Relaxed structures from a DFT study of an O vacancy holding one H in amorphous InGaZnO4 of low density (4.75 g/cm³)

They can include metastable forms and reference structures, such as a clean host or a free molecule. Learned potentials proposed many of the starting structures, and made any amorphous part.

A periodic cell (Ga24HIn24O95Zn24, charge +1), relaxed in r2SCAN:
168
Lattice="13.9184 0 0 0 13.9184 0 0 0 13.9184" pbc="T T T"
O 6.575 2.566 0.047
O 12.106 10.93 0.096
O 9.524 12.528 0.095
In 13.084 4.402 0.245
O 11.891 7.84 0.161
Ga 10.085 10.788 0.197
In 2.509 13.768 0.2
O 4.157 1.163 0.44
O 0.859 1.14 0.677
In 1.634 10.654 0.689
O 5.857 11.704 0.744
O 12.259 13.571 0.763
In 5.829 13.837 0.814
In 0.095 7.636 1.035
O 9.317 3.521 1.267
O 6.828 5.474 1.294
O 12.537 2.671 1.392
O 9.703 6.387 1.408
In 7.302 10.432 1.471
Zn 10.204 13.605 1.491
O 4.559 7.721 1.638
O 2.811 12.243 1.633
Ga 13.238 0.951 1.663
Zn 7.545 2.429 1.712
O 9.665 9.931 1.825
Zn 12.579 11.789 1.774
O 7.581 0.513 1.858
Ga 8.48 5.009 2.12
O 1.998 9.075 2.11
O 13.059 5.256 2.237
O 7.241 8.56 2.329
O 0.296 11.199 2.523
In 10.977 3.065 2.727
H 13.502 4.616 2.808
In 6.118 6.833 2.764
In 9.193 7.927 2.83
Ga 3.654 8.822 2.788
O 13.471 7.965 2.95
O 11.039 12.136 2.878
O 10.436 0.915 2.993
O 7.98 11.76 3.013
Ga 4 12.165 3.01
O 5.341 13.387 2.968
Zn 12.175 6.619 3.235
O 4.67 10.426 3.22
Ga 7.16 13.388 3.348
O 13.465 0.259 3.355
O 7.8 3.454 3.364
Zn 0.566 9.466 3.515
Ga 9.65 11.069 3.477
O 8.123 6.127 3.609
In 0.778 12.567 4.053
O 10.745 7.228 4.159
O 5.453 5.688 4.361
O 9.267 9.439 4.424
In 11.657 13.498 4.43
In 9.097 2 4.505
O 2.824 12.592 4.484
O 3.879 8.303 4.553
O 7.782 0.37 4.795
Ga 5.23 9.882 4.947
In 7.221 4.676 5.057
Zn 11.054 8.619 5.276
O 0.971 9.925 5.31
O 10.04 11.858 5.288
O 6.446 8.521 5.42
O 13.181 12.379 5.439
O 6.731 11.117 5.537
Ga 7.894 9.64 5.658
O 10.514 0.704 5.865
Zn 8.951 13.271 5.922
O 8.118 2.977 6.094
In 5.144 6.862 6.06
In 2.577 8.944 6.226
O 4.04 10.506 6.182
Ga 3.42 12.222 6.217
O 11.783 9.764 6.472
Zn 13.514 10.707 6.483
O 4.957 13.09 6.818
O 6.677 5.637 6.855
Ga 10.445 10.938 6.886
O 8.939 9.837 7.14
Ga 6.446 12.068 7.111
O 3.64 7.471 7.272
O 7.835 13.273 7.523
In 7.614 1.621 7.569
O 2.381 12.621 7.649
Zn 11.081 0.533 7.68
O 2.036 9.528 8.116
O 10.669 12.217 8.188
O 5.712 1.406 8.406
Zn 4.331 13.916 8.41
O 13.727 10.996 8.468
O 6.616 10.978 8.586
Ga 1.726 11.241 8.635
O 9.43 1.082 8.711
Zn 6.769 5.091 8.661
O 12.564 0.336 8.823
Zn 8.213 9.909 8.915
Zn 12.537 12.361 9.108
O 7.628 3.197 9.181
Zn 3.239 8.292 9.159
Zn 9.039 13.05 9.151
O 5.142 4.282 9.475
Ga 5.871 2.653 9.736
O 0.746 2.268 10.008
In 9.508 2.666 10.076
O 7.332 6.36 10.103
O 9.656 9.643 10.066
O 4.123 9.907 10.066
O 3.712 0.03 10.159
Ga 12.983 1.465 10.181
O 4.455 7.084 10.21
Zn 0.071 9.8 10.187
Ga 5.753 10.585 10.174
O 11.634 2.729 10.299
O 9.856 4.775 10.346
Zn 2.549 1.525 10.512
O 1.595 11.321 10.5
O 13.479 5.508 10.61
O 1.627 8.528 10.588
O 6.951 9.109 10.575
Ga 6.061 7.511 10.838
Ga 10.509 11.042 10.914
O 9.152 12.313 10.898
In 1.094 4.049 11.034
In 4.022 5.179 10.965
O 12.215 11.705 10.972
In 11.764 4.657 11.055
Ga 8.639 5.793 11.222
O 2.111 5.77 11.299
O 12.909 8.669 11.336
O 5.827 1.859 11.399
O 3.153 3.162 11.42
Zn 2.76 9.83 11.444
O 6.058 11.76 11.51
Zn 2.281 12.783 11.459
Zn 5.191 13.592 11.515
In 0.518 7.136 11.639
O 13.013 0.583 11.859
In 8.671 9.02 11.875
O 9.018 2.216 12.071
O 1.903 0.706 12.179
O 9.469 7.131 12.245
Ga 7.348 1.686 12.548
O 10.537 9.911 12.492
O 13.889 3.269 12.642
O 7.94 4.835 12.612
Zn 8.007 12.27 12.552
O 6.066 7.299 12.746
O 3.807 12.778 12.717
Ga 0.384 1.492 12.828
In 12.872 12.612 12.814
O 6.872 13.853 12.841
O 4.884 4.758 12.871
In 4.553 2.709 13.039
Ga 12.417 9.303 12.996
Zn 4.874 11.209 13.095
O 11.187 4.913 13.154
Zn 9.421 3.701 13.293
O 3.548 9.743 13.256
O 0.986 12.232 13.344
Ga 6.443 5.525 13.436
O 8.109 10.331 13.398
O 0.273 6.117 13.594
Ga 10.547 6.665 13.714
Zn 4.649 8.23 13.714
O 0.378 9.21 13.657

A periodic cell (Ga24HIn24O95Zn24, charge +1), relaxed in HSE06:
168
Lattice="13.9184 0 0 0 13.9184 0 0 0 13.9184" pbc="T T T"
O 6.579 2.598 0.022
O 11.886 7.849 0.147
O 12.103 10.94 0.096
O 9.533 12.526 0.103
In 13.078 4.401 0.248
Ga 10.088 10.788 0.199
In 2.517 13.775 0.2
O 4.171 1.16 0.419
O 0.87 1.134 0.686
In 1.626 10.673 0.705
O 5.884 11.692 0.736
O 12.282 13.568 0.778
In 5.816 13.814 0.811
In 0.063 7.639 1.007
O 9.317 3.533 1.266
O 6.83 5.476 1.282
O 12.538 2.665 1.391
O 9.683 6.407 1.385
In 7.326 10.432 1.471
Zn 10.245 13.597 1.487
O 2.818 12.256 1.626
Ga 13.252 0.955 1.673
Zn 7.506 2.447 1.712
O 4.565 7.727 1.652
O 7.533 0.532 1.848
O 9.667 9.94 1.833
Zn 12.576 11.771 1.786
Ga 8.483 5.018 2.109
O 2.03 9.124 2.113
O 13.027 5.213 2.256
O 7.255 8.559 2.318
O 0.301 11.213 2.55
In 10.977 3.047 2.72
In 6.131 6.833 2.74
H 13.514 4.59 2.801
In 9.199 7.925 2.827
Ga 3.667 8.832 2.798
O 13.545 7.919 2.939
O 11.049 12.125 2.907
O 10.448 0.907 2.992
O 7.979 11.769 3.008
Ga 3.984 12.169 3.022
O 5.333 13.376 2.964
O 4.661 10.438 3.245
Zn 12.233 6.619 3.291
Ga 7.154 13.4 3.334
O 13.471 0.279 3.37
O 7.791 3.463 3.362
Zn 0.596 9.459 3.509
Ga 9.641 11.074 3.489
O 8.128 6.128 3.597
O 10.76 7.239 4.143
In 0.768 12.595 4.06
O 5.462 5.702 4.335
O 9.248 9.434 4.423
In 11.662 13.505 4.429
In 9.1 2.019 4.495
O 2.804 12.596 4.49
O 3.872 8.309 4.56
O 7.803 0.382 4.764
In 7.213 4.681 5.039
Ga 5.212 9.885 4.966
Zn 11.001 8.604 5.315
O 0.939 9.843 5.333
O 10.01 11.845 5.303
O 6.428 8.528 5.436
O 13.177 12.374 5.429
O 6.719 11.109 5.563
Ga 7.88 9.636 5.66
O 10.533 0.701 5.859
Zn 8.953 13.292 5.914
In 5.13 6.859 6.031
O 8.116 2.98 6.078
In 2.563 8.928 6.237
O 4.005 10.505 6.177
Ga 3.403 12.223 6.225
O 11.757 9.758 6.491
Zn 13.496 10.685 6.477
O 6.651 5.63 6.827
O 4.943 13.07 6.839
Ga 10.425 10.935 6.897
O 8.937 9.803 7.136
Ga 6.451 12.077 7.125
O 3.628 7.445 7.245
O 7.829 13.3 7.515
In 7.63 1.651 7.567
O 2.331 12.61 7.623
Zn 11.093 0.557 7.682
O 2.043 9.519 8.126
O 10.658 12.214 8.193
Zn 4.353 0.054 8.398
O 5.728 1.448 8.379
O 13.724 10.982 8.477
Zn 6.747 5.113 8.647
O 6.639 10.992 8.6
Ga 1.72 11.234 8.629
O 9.435 1.108 8.705
O 12.563 0.339 8.839
Zn 8.211 9.862 8.908
Zn 3.255 8.262 9.145
Zn 12.532 12.354 9.116
Zn 9.044 13.071 9.146
O 7.639 3.205 9.179
O 5.141 4.281 9.481
Ga 5.888 2.666 9.732
O 0.734 2.268 10.023
O 3.72 0.045 10.142
In 9.506 2.676 10.08
O 7.338 6.371 10.09
Zn 0.102 9.746 10.147
O 9.656 9.671 10.079
O 4.166 9.849 10.069
Ga 12.973 1.466 10.198
O 4.469 7.049 10.205
Ga 5.771 10.574 10.175
O 11.627 2.733 10.317
O 9.861 4.783 10.338
Zn 2.546 1.522 10.525
O 1.626 11.3 10.491
O 13.475 5.488 10.61
O 1.636 8.488 10.588
O 6.969 9.098 10.581
Ga 6.061 7.509 10.838
Ga 10.498 11.073 10.926
O 9.146 12.338 10.902
In 1.09 4.033 11.044
In 11.756 4.663 11.045
In 4.016 5.166 10.966
O 12.194 11.747 10.994
Ga 8.645 5.809 11.205
O 2.105 5.743 11.292
O 12.939 8.662 11.347
O 5.833 1.869 11.388
O 3.153 3.155 11.435
Zn 2.78 9.8 11.422
O 6.044 11.753 11.507
Zn 2.262 12.764 11.479
Zn 5.175 13.577 11.508
In 0.516 7.107 11.621
O 13.009 0.596 11.884
In 8.691 9.031 11.872
O 9.002 2.222 12.059
O 1.891 0.691 12.181
O 9.475 7.144 12.23
Ga 7.338 1.684 12.544
O 10.548 9.925 12.491
O 7.95 4.863 12.599
Zn 8.014 12.286 12.562
O 0.003 3.272 12.673
O 6.05 7.287 12.738
O 3.798 12.776 12.722
Ga 0.39 1.493 12.842
In 12.873 12.621 12.827
O 6.857 13.858 12.844
O 4.884 4.753 12.861
In 4.564 2.712 13.033
Ga 12.422 9.315 12.99
O 11.198 4.924 13.142
Zn 4.87 11.207 13.1
O 3.561 9.731 13.238
Zn 9.402 3.705 13.292
Ga 6.443 5.521 13.424
O 8.13 10.325 13.4
O 0.979 12.235 13.353
O 0.257 6.117 13.592
Ga 10.545 6.67 13.704
Zn 4.633 8.21 13.72
O 0.364 9.236 13.694

A periodic cell (Ga24HIn24O95Zn24, charge +1), relaxed in r2SCAN:
168
Lattice="13.9184 0 0 0 13.9184 0 0 0 13.9184" pbc="T T T"
O 6.596 2.581 0.08
O 12.112 10.968 0.135
O 11.899 7.891 0.168
Ga 10.1 10.889 0.173
O 9.528 12.634 0.156
In 2.559 13.77 0.221
In 13.115 4.444 0.265
O 4.196 1.188 0.451
O 0.933 1.1 0.734
In 1.606 10.689 0.721
In 5.899 0 0.842
O 5.854 11.778 0.784
O 12.259 13.548 0.815
In 0.121 7.702 0.985
O 12.592 2.473 1.073
O 9.275 3.664 1.108
O 6.789 5.495 1.306
O 9.606 6.522 1.299
In 7.323 10.512 1.476
Zn 10.258 13.722 1.534
O 4.592 7.759 1.649
Ga 13.317 0.87 1.694
Zn 7.617 2.501 1.714
O 2.728 12.284 1.744
Zn 12.505 11.811 1.846
O 9.753 10.058 1.855
O 7.614 0.588 1.973
Ga 8.488 5.155 2.038
In 11.012 3.153 2.146
O 12.165 4.887 2.133
O 2.007 9.099 2.109
O 7.288 8.624 2.295
O 0.194 11.085 2.567
In 6.158 6.911 2.791
In 9.256 8.043 2.779
Ga 3.665 8.844 2.791
O 10.402 1.353 2.923
O 13.645 7.662 2.957
Ga 4.03 12.18 3.026
O 10.978 12.369 2.983
O 5.347 13.428 2.99
Zn 12.167 6.482 3.075
O 7.988 11.785 3.057
O 4.697 10.442 3.222
O 13.487 0.177 3.395
O 8.115 3.515 3.369
Ga 7.146 13.387 3.411
Zn 0.546 9.312 3.525
Ga 9.671 11.146 3.531
O 8.176 6.199 3.581
O 10.836 7.336 4.013
In 0.864 12.47 4.005
O 5.541 5.682 4.352
O 9.315 9.499 4.429
In 9.08 1.89 4.519
O 3.921 8.296 4.54
O 2.876 12.568 4.524
In 11.816 13.401 4.672
O 7.831 0.262 4.883
Ga 5.269 9.883 4.946
In 7.334 4.719 5.043
Zn 11.15 8.617 5.232
O 0.977 9.791 5.302
O 6.488 8.501 5.352
O 10.184 11.827 5.448
O 13.361 12.293 5.499
O 6.773 11.094 5.565
Ga 7.932 9.613 5.659
O 10.56 0.739 5.79
O 8.111 2.941 6.048
In 5.195 6.85 6.056
Zn 9.094 13.264 6.054
In 2.623 8.911 6.228
O 4.073 10.487 6.181
Ga 3.487 12.211 6.253
O 11.852 9.675 6.515
Zn 13.596 10.605 6.54
O 6.757 5.655 6.842
O 5.023 13.088 6.836
Ga 10.489 10.789 7.022
Ga 6.516 12.074 7.132
O 8.956 9.715 7.158
O 3.711 7.474 7.282
H 11.439 3.049 7.394
Zn 11.251 1.514 7.615
In 7.617 1.617 7.583
O 7.9 13.266 7.572
O 2.489 12.636 7.71
O 2.074 9.556 8.099
O 5.71 1.416 8.419
Zn 4.328 13.906 8.423
O 13.772 11.077 8.472
O 10.678 11.853 8.504
O 6.627 10.948 8.583
O 9.456 1.145 8.666
Zn 6.793 5.117 8.656
Ga 1.766 11.256 8.666
O 12.402 0.439 8.842
Zn 8.207 9.879 8.923
Zn 12.559 12.479 9.024
O 7.622 3.229 9.16
Zn 3.247 8.351 9.186
Zn 9.243 13.162 9.153
O 5.158 4.325 9.474
Ga 5.869 2.684 9.731
O 0.723 2.285 10.035
In 9.531 2.728 10.024
O 7.321 6.441 10.064
O 9.651 9.607 10.07
O 4.128 9.977 10.087
O 3.72 0.073 10.184
Ga 12.953 1.485 10.23
O 4.443 7.14 10.238
Ga 5.77 10.635 10.19
O 9.838 4.841 10.314
Zn 0.022 9.966 10.299
Zn 2.527 1.555 10.523
O 11.62 2.756 10.479
O 1.613 11.376 10.527
O 13.501 5.548 10.599
O 1.622 8.62 10.607
O 6.945 9.165 10.644
Ga 10.578 11.071 10.721
Ga 6.057 7.567 10.852
O 12.327 11.678 10.943
O 9.241 12.363 10.904
In 1.101 4.075 11.041
In 11.757 4.747 10.992
In 4.027 5.217 10.96
Ga 8.634 5.892 11.18
O 2.112 5.809 11.291
O 12.901 8.69 11.346
O 5.83 1.898 11.409
O 3.17 3.197 11.398
Zn 2.775 9.884 11.479
O 6.091 11.825 11.514
Zn 2.312 12.848 11.457
Zn 5.209 13.637 11.528
In 0.529 7.185 11.599
O 13.047 0.604 11.918
In 8.71 9.105 11.894
O 9.002 2.273 12.019
O 1.931 0.752 12.218
O 9.497 7.197 12.209
Ga 7.355 1.742 12.543
O 10.569 10.02 12.458
Zn 8.1 12.369 12.522
O 7.908 4.923 12.558
O 0.104 3.319 12.714
O 3.829 12.801 12.731
O 6.053 7.333 12.758
In 12.89 12.614 12.816
Ga 0.407 1.527 12.901
O 4.88 4.778 12.872
O 6.918 13.904 12.866
In 4.542 2.735 13.037
Ga 12.379 9.354 12.986
Zn 9.433 3.815 13.117
O 11.189 4.965 13.09
Zn 4.924 11.255 13.103
O 3.581 9.8 13.281
Ga 6.425 5.572 13.436
O 8.16 10.42 13.428
O 0.998 12.26 13.378
O 0.296 6.133 13.62
O 0.375 9.273 13.634
Ga 10.576 6.704 13.672
Zn 4.661 8.278 13.728

A periodic cell (Ga24HIn24O95Zn24, charge +1), relaxed in HSE06:
168
Lattice="13.9184 0 0 0 13.9184 0 0 0 13.9184" pbc="T T T"
O 6.6 2.627 0.053
O 11.896 7.895 0.148
O 12.108 10.986 0.139
Ga 10.104 10.89 0.184
O 9.542 12.635 0.17
In 2.559 13.769 0.208
In 13.119 4.451 0.265
O 4.204 1.183 0.426
O 0.947 1.1 0.739
In 1.574 10.712 0.761
O 5.883 11.764 0.774
O 12.281 13.561 0.837
In 5.875 13.89 0.836
In 0.082 7.698 0.966
O 12.617 2.486 1.099
O 9.282 3.681 1.118
O 6.794 5.501 1.287
O 9.6 6.54 1.287
In 7.342 10.507 1.478
Zn 10.301 13.723 1.535
Ga 13.339 0.883 1.712
Zn 7.576 2.517 1.715
O 4.595 7.761 1.662
O 2.743 12.29 1.726
O 9.759 10.061 1.868
Zn 12.508 11.809 1.856
O 7.554 0.605 1.959
Ga 8.489 5.168 2.022
In 11.02 3.163 2.132
O 12.165 4.891 2.126
O 2.025 9.136 2.123
O 7.298 8.623 2.293
O 0.2 11.106 2.603
In 6.165 6.905 2.766
In 9.259 8.039 2.783
Ga 3.672 8.848 2.801
O 10.38 1.392 2.908
O 13.667 7.645 2.935
Ga 4.01 12.176 3.036
O 10.983 12.367 3.004
O 5.333 13.409 2.987
Zn 12.195 6.468 3.12
O 7.987 11.79 3.05
O 4.685 10.447 3.244
O 13.486 0.194 3.418
O 8.09 3.514 3.367
Ga 7.133 13.391 3.391
Zn 0.567 9.298 3.527
Ga 9.664 11.147 3.54
O 8.174 6.193 3.568
O 10.833 7.328 4.013
In 0.848 12.5 4.029
O 5.544 5.69 4.327
O 9.3 9.493 4.432
In 9.069 1.895 4.502
O 3.914 8.297 4.546
O 2.852 12.569 4.529
In 11.815 13.386 4.689
O 7.841 0.263 4.847
In 7.319 4.713 5.023
Ga 5.255 9.88 4.962
Zn 11.1 8.587 5.272
O 0.943 9.705 5.333
O 6.472 8.505 5.373
O 10.165 11.817 5.452
O 13.352 12.28 5.505
O 6.764 11.084 5.588
Ga 7.919 9.607 5.666
O 10.566 0.736 5.767
O 8.107 2.934 6.031
In 5.183 6.841 6.028
Zn 9.088 13.277 6.037
In 2.614 8.892 6.236
O 4.04 10.484 6.17
Ga 3.477 12.21 6.257
O 11.824 9.662 6.534
Zn 13.579 10.568 6.548
O 6.73 5.637 6.814
O 5.014 13.069 6.848
Ga 10.474 10.788 7.029
Ga 6.523 12.081 7.143
O 8.955 9.692 7.157
O 3.702 7.447 7.256
H 11.495 3.058 7.358
Zn 11.281 1.516 7.604
In 7.632 1.642 7.585
O 7.897 13.291 7.561
O 2.462 12.63 7.694
O 2.087 9.55 8.104
Zn 4.334 0.03 8.406
O 5.725 1.441 8.398
O 13.776 11.059 8.487
O 10.67 11.871 8.488
Zn 6.773 5.128 8.643
O 6.65 10.962 8.595
O 9.46 1.172 8.661
Ga 1.769 11.25 8.659
O 12.42 0.438 8.852
Zn 8.21 9.843 8.923
Zn 12.552 12.468 9.043
Zn 9.251 13.18 9.146
O 7.627 3.234 9.158
Zn 3.266 8.324 9.174
O 5.152 4.316 9.477
Ga 5.879 2.688 9.726
O 0.712 2.29 10.048
In 9.525 2.733 10.03
O 7.328 6.446 10.049
O 9.654 9.643 10.089
O 4.17 9.927 10.084
O 3.721 0.085 10.169
Ga 12.945 1.485 10.242
O 4.46 7.107 10.233
Ga 5.79 10.625 10.191
O 9.842 4.845 10.309
Zn 0.065 9.913 10.262
Zn 2.524 1.561 10.537
O 11.61 2.758 10.476
O 1.648 11.357 10.52
O 13.489 5.532 10.604
O 1.633 8.585 10.607
O 6.966 9.153 10.648
Ga 6.061 7.562 10.85
Ga 10.569 11.103 10.753
O 9.242 12.396 10.911
In 1.092 4.065 11.047
In 11.749 4.741 10.987
In 4.019 5.203 10.956
O 12.303 11.721 10.971
Ga 8.641 5.905 11.163
O 2.105 5.787 11.261
O 5.833 1.901 11.399
O 3.167 3.193 11.419
O 12.934 8.694 11.362
Zn 2.333 12.844 11.437
Zn 2.801 9.855 11.462
O 6.081 11.822 11.507
Zn 5.207 13.63 11.522
In 0.527 7.16 11.578
O 13.036 0.622 11.941
In 8.726 9.116 11.898
O 8.989 2.281 12.013
O 1.912 0.733 12.214
O 9.497 7.207 12.198
Ga 7.345 1.745 12.542
O 7.919 4.946 12.545
O 10.578 10.029 12.468
Zn 8.119 12.395 12.541
O 0.123 3.324 12.735
O 6.048 7.319 12.747
O 3.828 12.803 12.732
In 12.894 12.63 12.83
Ga 0.411 1.53 12.911
O 4.879 4.776 12.86
O 6.909 13.913 12.874
In 4.553 2.74 13.035
Ga 12.388 9.37 12.986
Zn 9.417 3.82 13.122
O 11.194 4.972 13.082
Zn 4.922 11.252 13.104
O 3.611 9.78 13.256
Ga 6.426 5.565 13.418
O 8.182 10.414 13.437
O 0.983 12.264 13.405
O 0.289 6.137 13.61
Ga 10.572 6.709 13.661
Zn 4.653 8.253 13.732
O 0.357 9.299 13.683
